Relaxed point defects in V8C7 (P4332)

Each is one defect in a periodic cell, named by the atoms that it adds and removes. Nearby atoms may have rearranged, and its site needn't be the most stable one. Unless it was free, the lattice is the bulk crystal's, which may come from another functional.

One interstitial F atom (C56FV64), relaxed in PBEsol with the lattice free:
121
Lattice="0.0014 8.2527 -8.2527 -8.2527 8.2527 0.0014 16.504 -16.504 16.504" pbc="T T T"
V -0.994 9.127 -7.175
V -3.245 11.297 -7.249
V -3.063 9.304 -5.173
V -7.24 13.254 -5.21
V -1.182 7.197 -5.118
V -5.13 11.374 -5.127
V 2.944 5.165 -3.152
V -5.2 9.264 -3.238
V -0.873 5.203 -3.122
C 1.035 5.187 -3.133
C -1.031 7.213 -3.106
V -3.112 7.374 -3.053
C -3.126 9.283 -3.065
V -1.018 9.262 -3.128
V -3.138 11.191 -3.079
V -7.196 11.324 -3.077
C -5.148 11.344 -3.091
V -1.037 3.145 -1.191
V 3.117 3.232 -1.082
V -5.11 7.081 -1.056
V -1.065 7.191 -1.061
V 5.299 1.049 -0.993
V 0.896 1.075 -1.019
C 1.037 3.085 -1.031
C 5.157 3.09 -1.038
V 1.006 5.121 -1.013
C -1.032 5.153 -1.037
C -3.101 7.222 -1.043
V -3.041 5.148 -0.883
V -7.172 7.24 0.872
C 1.038 1.03 1.022
C 5.159 1.037 1.017
V 5.006 3.047 1.005
V 1.189 3.073 0.979
C 3.098 3.059 0.991
C -3.059 5.126 1.026
C 1.028 5.154 1.032
V -0.982 5.312 1.048
C -5.162 7.228 1.024
V -3.114 7.242 1.004
C 7.254 -1.032 1.058
V 7.232 0.877 1.077
V -5.18 5.192 1.055
V 3.077 5.167 1.054
V 3.078 0.985 1.164
V -3.07 5.11 2.935
V 1.012 5.003 3.043
C 3.097 -3.093 3.092
V 3.251 -1.084 3.097
C 5.16 -1.066 3.119
V 7.069 -1.054 3.135
C -1.024 1.03 3.084
C 3.065 0.996 3.061
V 5.189 1.055 3.053
V 0.982 1.186 3.055
C -3.086 3.099 3.092
C 1 3.095 3.054
V 3.119 3.122 3.099
C -1.029 5.156 3.09
V -1.075 3.115 3.243
V 3.041 1.002 4.924
C 7.188 -5.125 5.15
C 9.285 -3.06 5.117
V 11.194 -3.061 5.1
V 7.377 -3.05 5.13
C 3.097 -1.038 5.146
C 7.227 -1.039 5.146
V 5.138 -0.879 5.2
C 1.035 1.023 5.151
C 5.123 1.031 5.19
V 5.112 2.94 5.175
V 1.062 3.066 5.18
C 3.104 3.095 5.154
V 1.056 -0.984 5.306
V 7.189 -5.107 7.059
C 7.196 -7.19 7.249
V 9.059 -7.166 7.243
C 9.285 -5.16 7.222
V 11.379 -4.931 7.158
C 3.129 -3.123 7.181
C 7.218 -3.101 7.215
V 9.259 -3.106 7.236
V 3.153 -1.26 7.186
V 7.213 -1.06 7.194
C 1.071 -0.995 7.216
C 5.159 -1.034 7.208
F 3.097 1.031 7.216
V 13.641 -7.193 7.27
V 5.212 -3.13 7.371
V 1.082 -1.01 9.125
V 9.44 -5.181 9.229
C 11.35 -5.196 9.24
C 15.511 -9.286 9.311
C 9.28 -7.222 9.283
C 13.414 -7.214 9.276
C 5.194 -3.131 9.28
C 9.28 -3.092 9.284
V 7.269 -2.941 9.3
C 3.09 -1.031 9.28
V 5.133 -1.005 9.251
V 11.321 -7.278 9.505
V 5.182 -3.141 11.188
C 11.349 -11.343 11.346
C 7.226 -7.222 11.338
V 9.235 -7.068 11.333
C 5.166 -5.153 11.339
C 9.253 -5.159 11.311
C 7.223 -3.095 11.341
V 11.505 -9.336 11.375
C 13.414 -9.319 11.376
C 11.315 -7.254 11.368
V 7.176 -5.137 11.496
C 15.445 -13.378 13.404
C 11.349 -9.281 13.408
V 7.259 -7.246 13.376
C 9.295 -7.228 13.407
V 9.306 -9.238 13.559
C 11.383 -11.32 15.435
C 15.502 -15.44 15.499
C 13.418 -13.405 15.467
C 9.32 -9.25 15.468
